Relaxed crystal structures

Tl2UO4 (Cmce), relaxed in r2SCAN:
{"group": "Cmce", "cell": {"a": 14.743, "b": 6.004, "c": 6.004}, "sites": [["Tl", "8d", 0.3475, 0, 0], ["U", "4a", 0, 0, 0], ["O", "8d", 0.1293, 0, 0], ["O", "8f", 0, 0.1848, 0.3152]]}

Tl4UO5 (I4/m), relaxed in r2SCAN:
{"group": "I4/m", "cell": {"a": 9.482, "c": 4.375}, "sites": [["U", "2a", 0, 0, 0], ["O", "2b", 0, 0, 0.5], ["O", "8h", 0.161, 0.1444, 0], ["Tl", "8h", 0.1941, 0.4055, 0]]}

Ba2PbUO6 (P21/c), relaxed in r2SCAN:
{"group": "P2_1/n", "cell": {"a": 6.274, "b": 6.345, "c": 8.878, "beta": 90.2}, "sites": [["U", "2a", 0, 0, 0], ["Pb", "2d", 0, 0, 0.5], ["Ba", "4e", 0.4906, 0.0367, 0.2489], ["O", "4e", 0.9075, 0.9661, 0.2247], ["O", "4e", 0.1849, 0.265, 0.0555], ["O", "4e", 0.7348, 0.1876, 0.956]]}

KTl3UO5 (Cm), relaxed in r2SCAN:
{"group": "Im", "cell": {"a": 9.437, "b": 4.42, "c": 9.431, "beta": 88.49}, "sites": [["U", "2a", 0, 0, 0], ["O", "2a", 0.4996, 0, 0.4955], ["O", "2a", 0.1577, 0, 0.1374], ["O", "2a", 0.8512, 0, 0.1677], ["O", "2a", 0.8435, 0, 0.8637], ["O", "2a", 0.1479, 0, 0.8288], ["K", "2a", 0.2007, 0, 0.4134], ["Tl", "2a", 0.5914, 0, 0.2033], ["Tl", "2a", 0.8032, 0, 0.6], ["Tl", "2a", 0.4027, 0, 0.8072]]}

K2Tl10U3O15 (C2/m), relaxed in r2SCAN:
{"group": "I2/m", "cell": {"a": 9.507, "b": 13.174, "c": 9.466, "beta": 89.06}, "sites": [["U", "2a", 0, 0, 0], ["U", "4g", 0, 0.3323, 0], ["O", "4g", 0, 0.1668, 0], ["O", "2b", 0, 0.5, 0], ["O", "4i", 0.1581, 0, 0.1379], ["O", "8j", 0.156, 0.3293, 0.1407], ["O", "4i", 0.8545, 0, 0.1671], ["O", "8j", 0.8517, 0.3313, 0.1653], ["K", "4i", 0.2072, 0, 0.4087], ["Tl", "8j", 0.1952, 0.3352, 0.4049], ["Tl", "4i", 0.5982, 0, 0.193], ["Tl", "8j", 0.5941, 0.3292, 0.198]]}

KTl3UO5 (P21/m), relaxed in r2SCAN:
{"group": "P2_1/m", "cell": {"a": 9.379, "b": 4.442, "c": 9.428, "beta": 88.07}, "sites": [["U", "2e", 0.7461, 0.25, 0.7415], ["O", "2e", 0.2524, 0.25, 0.2648], ["O", "2e", 0.9025, 0.25, 0.8729], ["O", "2e", 0.5991, 0.25, 0.9132], ["O", "2e", 0.5834, 0.25, 0.6046], ["O", "2e", 0.8932, 0.25, 0.5695], ["K", "2e", 0.9526, 0.25, 0.1521], ["Tl", "2e", 0.3443, 0.25, 0.9514], ["Tl", "2e", 0.5574, 0.25, 0.3409], ["Tl", "2e", 0.1554, 0.25, 0.5561]]}

K4Tl16U5O25 (Cm), relaxed in PBEsol:
{"group": "Im", "cell": {"a": 9.39, "b": 21.831, "c": 9.387, "beta": 88.78}, "sites": [["U", "2a", 0, 0, 0], ["U", "4b", 0.0007, 0.2004, -0.0048], ["U", "4b", 0.0019, 0.4004, -0.0046], ["O", "2a", 0.5106, 0, 0.5059], ["O", "4b", 0.4967, 0.1988, 0.4782], ["O", "4b", 0.498, 0.4006, 0.5], ["O", "2a", 0.1624, 0, 0.1419], ["O", "4b", 0.1607, 0.2021, 0.1323], ["O", "4b", 0.1634, 0.3962, 0.1315], ["O", "2a", 0.8523, 0, 0.167], ["O", "4b", 0.8524, 0.2031, 0.1623], ["O", "4b", 0.8552, 0.3985, 0.1634], ["O", "2a", 0.8432, 0, 0.8606], ["O", "4b", 0.8428, 0.1991, 0.8584], ["O", "4b", 0.8401, 0.4061, 0.8572], ["O", "2a", 0.1493, 0, 0.8316], ["O", "4b", 0.1463, 0.1987, 0.8243], ["O", "4b", 0.1461, 0.4021, 0.8232], ["Tl", "2a", 0.1856, 0, 0.4056], ["K", "4b", 0.2033, 0.1989, 0.4061], ["K", "4b", 0.1994, 0.3998, 0.4058], ["Tl", "2a", 0.5913, 0, 0.1941], ["Tl", "4b", 0.5904, 0.2005, 0.1989], ["Tl", "4b", 0.594, 0.4033, 0.1939], ["Tl", "2a", 0.8055, 0, 0.5952], ["Tl", "4b", 0.8121, 0.1996, 0.5966], ["Tl", "4b", 0.8055, 0.4006, 0.5945], ["Tl", "2a", 0.4057, 0, 0.8015], ["Tl", "4b", 0.4015, 0.2003, 0.8084], ["Tl", "4b", 0.4037, 0.3997, 0.8042]]}

Tl2U2O7 (Imma), relaxed in PBEsol:
{"group": "Imma", "cell": {"a": 8.107, "b": 11.16, "c": 8.405}, "sites": [["Tl", "4a", 0, 0, 0], ["Tl", "4d", 0.25, 0.25, 0.75], ["U", "4c", 0.25, 0.25, 0.25], ["U", "4b", 0, 0, 0.5], ["O", "4e", 0, 0.25, 0.1733], ["O", "8h", 0, 0.4176, 0.6953], ["O", "16j", 0.197, 0.3796, 0.4163]]}

KTl3UO5 (P2/m), relaxed in PBEsol:
{"group": "P2/m", "cell": {"a": 9.443, "b": 4.377, "c": 9.356, "beta": 88.85}, "sites": [["U", "1a", 0, 0, 0], ["O", "1b", 0, 0.5, 0], ["U", "1h", 0.5, 0.5, 0.5], ["O", "1g", 0.5, 0, 0.5], ["O", "2m", 0.1646, 0, 0.1292], ["O", "2m", 0.8618, 0, 0.1788], ["K", "2m", 0.2122, 0, 0.4031], ["Tl", "2m", 0.6016, 0, 0.1975], ["O", "2n", 0.6473, 0.5, 0.649], ["O", "2n", 0.3404, 0.5, 0.6583], ["Tl", "2n", 0.6873, 0.5, 0.91], ["Tl", "2n", 0.0877, 0.5, 0.6974]]}

K2Tl10U3O15 (Cm), relaxed in PBEsol:
{"group": "Im", "cell": {"a": 9.448, "b": 12.993, "c": 9.405, "beta": 90.38}, "sites": [["U", "2a", 0, 0, 0], ["U", "4b", -0.0072, 0.3345, -0.0083], ["O", "2a", 0.4878, 0, 0.4626], ["O", "4b", 0.5007, 0.3316, 0.5107], ["O", "2a", 0.1705, 0, 0.1296], ["O", "4b", 0.1543, 0.3455, 0.1396], ["O", "2a", 0.8662, 0, 0.1677], ["O", "4b", 0.8464, 0.3446, 0.1518], ["O", "2a", 0.8323, 0, 0.8585], ["O", "4b", 0.8319, 0.3207, 0.8481], ["O", "2a", 0.1341, 0, 0.8285], ["O", "4b", 0.1374, 0.3245, 0.8317], ["K", "2a", 0.1976, 0, 0.401], ["Tl", "4b", 0.1837, 0.3361, 0.3995], ["K", "2a", 0.5934, 0, 0.1927], ["Tl", "4b", 0.5863, 0.3306, 0.1864], ["Tl", "2a", 0.8094, 0, 0.5941], ["Tl", "4b", 0.7942, 0.3249, 0.587], ["Tl", "2a", 0.3919, 0, 0.8113], ["Tl", "4b", 0.3981, 0.3293, 0.7998]]}

K2Tl10U3O15 (Cm), relaxed in r2SCAN:
{"group": "Im", "cell": {"a": 9.527, "b": 13.099, "c": 9.484, "beta": 90.38}, "sites": [["U", "2a", 0, 0, 0], ["U", "4b", -0.0045, 0.3342, -0.007], ["O", "2a", 0.4937, 0, 0.4678], ["O", "4b", 0.4995, 0.3313, 0.5095], ["O", "2a", 0.1622, 0, 0.1366], ["O", "4b", 0.1562, 0.3421, 0.1405], ["O", "2a", 0.8601, 0, 0.1602], ["O", "4b", 0.8495, 0.3446, 0.1516], ["O", "2a", 0.8388, 0, 0.8535], ["O", "4b", 0.8358, 0.3227, 0.85], ["O", "2a", 0.1402, 0, 0.8357], ["O", "4b", 0.1391, 0.3237, 0.8336], ["K", "2a", 0.2015, 0, 0.4077], ["Tl", "4b", 0.1902, 0.3364, 0.4008], ["K", "2a", 0.5893, 0, 0.1951], ["Tl", "4b", 0.59, 0.3319, 0.1906], ["Tl", "2a", 0.8065, 0, 0.592], ["Tl", "4b", 0.7943, 0.3268, 0.5905], ["Tl", "2a", 0.3969, 0, 0.8093], ["Tl", "4b", 0.3991, 0.3317, 0.7975]]}
